Relaxed structures: NaTl2CrCl6

Films of NaTl2CrCl6 with (11-20) faces were cut to different thicknesses. Each has the bulk's composition, and bare surfaces. Indices refer to the conventional cell of the ordered crystal (P-3m1). The in-plane lattice was held at the bulk's, and all atoms relaxed.

NaTl2CrCl6 (P-3m1), spin-polarized, relaxed in PBEsol:
{"group": "P-3m1", "cell": {"a": 6.88, "c": 6.766}, "sites": [["Cl", "6i", 0.1592, 0.3184, 0.2994], ["Cr", "1b", 0, 0, 0.5], ["Na", "1a", 0, 0, 0], ["Tl", "2d", "1/3", "2/3", 0.6432]]}

NaTl2CrCl6 (P-3m1), spin-polarized, relaxed in r2SCAN:
{"group": "P-3m1", "cell": {"a": 6.984, "c": 6.696}, "sites": [["Cl", "6i", 0.159, 0.318, 0.2953], ["Cr", "1b", 0, 0, 0.5], ["Na", "1a", 0, 0, 0], ["Tl", "2d", "1/3", "2/3", 0.6548]]}

The (11-20) surface of NaTl2CrCl6 (P-3m1), 6.9 Å film, spin-polarized, relaxed in HSE06:
20
Lattice="6.822 0 0 0 12.3154 0 0 0 19.7253" pbc="T T F"
Cl 2.071 5.143 6.616
Cl 4.751 7.173 6.616
Na 0 6.158 8.044
Cr 3.411 6.158 8.228
Tl 2.255 2.482 8.267
Cl 4.811 4.241 8.281
Cl 2.011 8.074 8.281
Tl 4.567 9.834 8.267
Cl 4.792 0.977 9.809
Cl 2.03 11.338 9.809
Cl 2.03 5.181 9.916
Cl 4.792 7.135 9.916
Cl 2.011 1.916 11.444
Cl 4.811 10.399 11.444
Cr 3.411 0 11.497
Tl 4.567 3.676 11.458
Tl 2.255 8.639 11.458
Na 0 0 11.681
Cl 4.751 1.015 13.109
Cl 2.071 11.3 13.109

The (11-20) surface of NaTl2CrCl6 (P-3m1), 6.9 Å film, spin-polarized, relaxed in PBEsol:
20
Lattice="6.7663 0 0 0 11.9163 0 0 0 19.7253" pbc="T T F"
Cl 2.066 4.942 6.641
Cl 4.7 6.974 6.641
Na 0 5.958 8.048
Cr 3.383 5.958 8.231
Cl 4.762 4.06 8.28
Cl 2.004 7.856 8.28
Tl 2.252 2.351 8.356
Tl 4.514 9.565 8.356
Cl 4.748 0.949 9.809
Cl 2.018 10.967 9.809
Cl 2.018 5.009 9.917
Cl 4.748 6.907 9.917
Cl 2.004 1.898 11.446
Tl 4.514 3.607 11.369
Tl 2.252 8.309 11.369
Cl 4.762 10.018 11.446
Cr 3.383 0 11.495
Na 0 0 11.677
Cl 4.7 1.016 13.084
Cl 2.066 10.9 13.084

The (11-20) surface of NaTl2CrCl6 (P-3m1), 6.9 Å film, spin-polarized, relaxed in r2SCAN:
20
Lattice="6.6949 0 0 0 12.0964 0 0 0 19.7253" pbc="T T F"
Cl 2.013 5.028 6.598
Cl 4.682 7.068 6.598
Na 0 6.048 8.06
Cr 3.347 6.048 8.204
Tl 2.148 2.389 8.327
Cl 4.734 4.117 8.261
Cl 1.96 7.98 8.261
Tl 4.547 9.708 8.327
Cl 4.734 0.959 9.811
Cl 1.96 11.137 9.811
Cl 1.96 5.089 9.915
Cl 4.734 7.008 9.915
Tl 4.547 3.66 11.398
Tl 2.148 8.437 11.398
Cr 3.347 0 11.522
Cl 1.96 1.931 11.465
Cl 4.734 10.165 11.465
Na 0 0 11.665
Cl 4.682 1.02 13.127
Cl 2.013 11.077 13.127

The (11-20) surface of NaTl2CrCl6 (P-3m1), 10.3 Å film, spin-polarized, relaxed in HSE06:
30
Lattice="6.822 0 0 0 12.3154 0 0 0 23.1652" pbc="T T F"
Cl 2.097 5.097 6.464
Cl 4.725 7.218 6.464
Na 0 6.158 7.799
Cr 3.411 6.158 8.06
Cl 4.838 4.263 8.151
Cl 1.984 8.052 8.151
Tl 2.368 2.479 8.268
Tl 4.454 9.836 8.268
Cl 2.037 5.174 9.755
Cl 4.785 7.142 9.755
Cl 4.788 0.954 9.918
Cl 2.034 11.362 9.918
Na 0 0 11.583
Cr 3.411 0 11.583
Cl 2.045 1.933 11.583
Tl 4.534 4.172 11.583
Tl 2.288 8.143 11.583
Cl 4.777 10.383 11.583
Cl 4.788 0.954 13.247
Cl 2.034 11.362 13.247
Cl 2.037 5.174 13.41
Cl 4.785 7.142 13.41
Tl 2.368 2.479 14.897
Tl 4.454 9.836 14.897
Cl 4.838 4.263 15.014
Cl 1.984 8.052 15.014
Cr 3.411 6.158 15.105
Na 0 6.158 15.366
Cl 2.097 5.097 16.701
Cl 4.725 7.218 16.701

The (11-20) surface of NaTl2CrCl6 (P-3m1), 10.3 Å film, spin-polarized, relaxed in PBEsol:
30
Lattice="6.7663 0 0 0 11.9163 0 0 0 23.1652" pbc="T T F"
Cl 2.088 4.905 6.567
Cl 4.678 7.012 6.567
Na 0 5.958 7.903
Cr 3.383 5.958 8.147
Cl 4.785 4.078 8.242
Cl 1.982 7.838 8.242
Tl 2.35 2.363 8.384
Tl 4.416 9.553 8.384
Cl 2.017 5.004 9.831
Cl 4.75 6.913 9.831
Cl 4.742 0.939 9.933
Cl 2.024 10.977 9.933
Na 0 0 11.583
Cr 3.383 0 11.583
Cl 2.038 1.913 11.583
Tl 4.462 4.044 11.583
Tl 2.304 7.872 11.583
Cl 4.729 10.003 11.583
Cl 4.742 0.939 13.232
Cl 2.024 10.977 13.232
Cl 2.017 5.004 13.334
Cl 4.75 6.913 13.334
Tl 2.35 2.363 14.781
Tl 4.416 9.553 14.781
Cl 4.785 4.078 14.923
Cl 1.982 7.838 14.923
Cr 3.383 5.958 15.019
Na 0 5.958 15.262
Cl 2.088 4.905 16.599
Cl 4.678 7.012 16.599

The (11-20) surface of NaTl2CrCl6 (P-3m1), 10.3 Å film, spin-polarized, relaxed in r2SCAN:
30
Lattice="6.6949 0 0 0 12.0964 0 0 0 23.1652" pbc="T T F"
Cl 2.031 4.996 6.495
Cl 4.664 7.1 6.495
Na 0 6.048 7.903
Cr 3.347 6.048 8.091
Cl 4.752 4.132 8.189
Cl 1.943 7.964 8.189
Tl 2.249 2.404 8.324
Tl 4.445 9.693 8.324
Cl 1.96 5.083 9.802
Cl 4.735 7.014 9.802
Cl 4.719 0.956 9.913
Cl 1.976 11.14 9.913
Na 0 0 11.583
Cr 3.347 0 11.583
Cl 1.983 1.938 11.583
Tl 4.5 4.1 11.583
Tl 2.195 7.997 11.583
Cl 4.712 10.158 11.583
Cl 4.719 0.956 13.253
Cl 1.976 11.14 13.253
Cl 1.96 5.083 13.363
Cl 4.735 7.014 13.363
Tl 2.249 2.404 14.842
Tl 4.445 9.693 14.842
Cl 4.752 4.132 14.976
Cl 1.943 7.964 14.976
Cr 3.347 6.048 15.074
Na 0 6.048 15.262
Cl 2.031 4.996 16.67
Cl 4.664 7.1 16.67

The (11-20) surface of NaTl2CrCl6 (P-3m1), 13.8 Å film, spin-polarized, relaxed in HSE06:
40
Lattice="6.822 0 0 0 12.3154 0 0 0 26.6052" pbc="T T F"
Cl 2.088 5.116 6.465
Cl 4.734 7.199 6.465
Na 0 6.158 7.832
Cr 3.411 6.158 8.066
Tl 2.347 2.48 8.197
Cl 4.826 4.259 8.159
Cl 1.996 8.056 8.159
Tl 4.475 9.836 8.197
Cl 4.791 0.945 9.767
Cl 2.029 5.182 9.762
Cl 4.793 7.133 9.762
Cl 2.031 11.37 9.767
Na 0 0 11.419
Cr 3.411 0 11.423
Cl 2.044 1.928 11.449
Cl 4.778 10.388 11.449
Tl 4.445 4.16 11.591
Tl 2.377 8.155 11.591
Cl 4.788 0.954 13.092
Cl 2.034 11.361 13.092
Cl 2.034 5.204 13.513
Cl 4.788 7.112 13.513
Tl 2.377 1.997 15.014
Tl 4.445 10.318 15.014
Cl 4.778 4.23 15.156
Na 0 6.158 15.187
Cr 3.411 6.158 15.182
Cl 2.044 8.086 15.156
Cl 4.793 0.976 16.843
Cl 2.031 5.213 16.838
Cl 4.791 7.103 16.838
Cl 2.029 11.34 16.843
Cl 1.996 1.899 18.447
Tl 4.475 3.678 18.408
Tl 2.347 8.637 18.408
Cl 4.826 10.417 18.447
Cr 3.411 0 18.539
Na 0 0 18.773
Cl 4.734 1.042 20.141
Cl 2.088 11.274 20.141

The (11-20) surface of NaTl2CrCl6 (P-3m1), 13.8 Å film, spin-polarized, relaxed in PBEsol:
40
Lattice="6.7663 0 0 0 11.9163 0 0 0 26.6052" pbc="T T F"
Cl 2.082 4.92 6.605
Cl 4.684 6.996 6.605
Na 0 5.958 7.961
Cr 3.383 5.958 8.19
Cl 4.775 4.075 8.287
Cl 1.991 7.841 8.287
Tl 2.327 2.363 8.377
Tl 4.439 9.553 8.377
Cl 4.743 0.935 9.861
Cl 2.01 5.01 9.875
Cl 4.756 6.906 9.875
Cl 2.023 10.981 9.861
Na 0 0 11.506
Cr 3.383 0 11.505
Cl 2.033 1.907 11.533
Cl 4.733 10.009 11.533
Tl 4.394 4.02 11.617
Tl 2.372 7.896 11.617
Cl 4.74 0.946 13.154
Cl 2.026 10.97 13.154
Cl 2.026 5.012 13.451
Cl 4.74 6.904 13.451
Tl 2.372 1.938 14.989
Tl 4.394 9.978 14.989
Cl 4.733 4.051 15.072
Na 0 5.958 15.1
Cr 3.383 5.958 15.1
Cl 2.033 7.865 15.072
Cl 4.756 0.948 16.73
Cl 2.023 5.023 16.744
Cl 4.743 6.893 16.744
Cl 2.01 10.968 16.73
Tl 4.439 3.595 18.228
Tl 2.327 8.322 18.228
Cl 1.991 1.883 18.318
Cl 4.775 10.033 18.318
Cr 3.383 0 18.415
Na 0 0 18.644
Cl 4.684 1.038 20
Cl 2.082 10.878 20

The (11-20) surface of NaTl2CrCl6 (P-3m1), 13.8 Å film, spin-polarized, relaxed in r2SCAN:
40
Lattice="6.6949 0 0 0 12.0964 0 0 0 26.6052" pbc="T T F"
Cl 2.026 5.009 6.507
Cl 4.669 7.087 6.507
Na 0 6.048 7.932
Cr 3.347 6.048 8.108
Cl 4.744 4.131 8.207
Cl 1.951 7.966 8.207
Tl 2.227 2.404 8.29
Tl 4.468 9.693 8.29
Cl 4.721 0.952 9.817
Cl 1.956 5.088 9.821
Cl 4.739 7.008 9.821
Cl 1.974 11.144 9.817
Na 0 0 11.482
Cr 3.347 0 11.481
Cl 1.981 1.933 11.506
Cl 4.714 10.164 11.506
Tl 4.43 4.075 11.587
Tl 2.265 8.021 11.587
Cl 4.718 0.96 13.153
Cl 1.977 11.136 13.153
Cl 1.977 5.088 13.452
Cl 4.718 7.008 13.452
Tl 2.265 1.973 15.018
Tl 4.43 10.123 15.018
Cl 4.714 4.116 15.099
Na 0 6.048 15.123
Cr 3.347 6.048 15.124
Cl 1.981 7.981 15.099
Cl 4.739 0.96 16.785
Cl 1.974 5.096 16.788
Cl 4.721 7 16.788
Cl 1.956 11.136 16.785
Tl 4.468 3.645 18.315
Tl 2.227 8.452 18.315
Cl 1.951 1.917 18.398
Cl 4.744 10.179 18.398
Cr 3.347 0 18.497
Na 0 0 18.674
Cl 4.669 1.039 20.098
Cl 2.026 11.058 20.098
